Crystal record: K3RbCl4F4 (Amm2)

This crystal was built from RbClF (I4/mmm; itself a constructed crystal) by replacing 75% of the Rb by K in an ordered pattern.

How was it computed?
Structure relaxed by HSE06 in a DFT program. Relaxed separately: r2SCAN, the machine-learned potential SevenNet-l3i5 and the hybrid HSE03.

Computing times, on virtual CPUs of a shared AMD EPYC server
Method | k-points | One run
HSE06 | 3×3×3 | 1.8 min on 1 CPU
r2SCAN | 5×5×5 | 1.8 min on 1 CPU
HSE03 | 3×3×3 | 1.8 min on 1 CPU
SevenNet-l3i5 | n/a | under 1 s on 1 CPU
One run is the wall time to compute the 12-atom cell from scratch, at fixed geometry with those k-points, plus any analysis of its bands, orbitals and charges, which differs between methods. Semilocal runs correct the energies, forces and stresses of HSE06 and HSE03 for a coarse k-mesh, and a single run's time leaves them out.

HSE03 is the screened hybrid HSE with about the range that was first printed for it, which is shorter than HSE06's. The HSE06 k-mesh is coarse, which can put its gap about 0.05 eV off.

Where are the atoms?
The crystal is orthorhombic (Amm2). Its primitive cell in POSCAR format:
K3RbCl4F4
1.0
-3.8659 3.8659 0
-3.8648 -3.8648 0
1.9324 1.9324 9.4944
F Cl K Rb
4 4 3 1
Direct
0 0.3121 0.6242
0.5 0.8135 0.627
0.5 0.184 0.368
0 0.681 0.362
0 0.4477 0.8954
0.5 0.9482 0.8964
0.5 0.0551 0.1103
0 0.5548 0.1097
0 0.175 0.35
0.5 0.6757 0.3513
0.5 0.3225 0.645
0 0.8304 0.6607

Rb has 5 F at 2.75 to 2.84 Å; K has 5 F at 2.60 to 2.74 Å.

What is known of its stability?
At 0 K, HSE06 finds no imaginary vibration at the zone centre. Its HSE06 energy of mixing from RbClF and KClF in the I4/mmm structure is +4 meV/atom.

What does the calculation predict?
Property | HSE06 | r2SCAN | SevenNet-l3i5 | HSE03
Band gap (eV) | 4.59 | 3.21 | n/a | 4.30
Formation energy (eV/atom) | −1.865 | −2.008 | −1.857 | n/a
Volume per atom (Å³) | 23.64 | 22.63 | 24.26 | 23.64
Bulk modulus (GPa) | n/a | n/a | 16 | 20
Harmonic-mean electron mass (m_e) | n/a | 1.702 | n/a | 1.554
Shear modulus (GPa) | n/a | n/a | 5 | 7
Debye temperature from elasticity (K) | n/a | n/a | 173 | 191

In HSE06 the gap is indirect.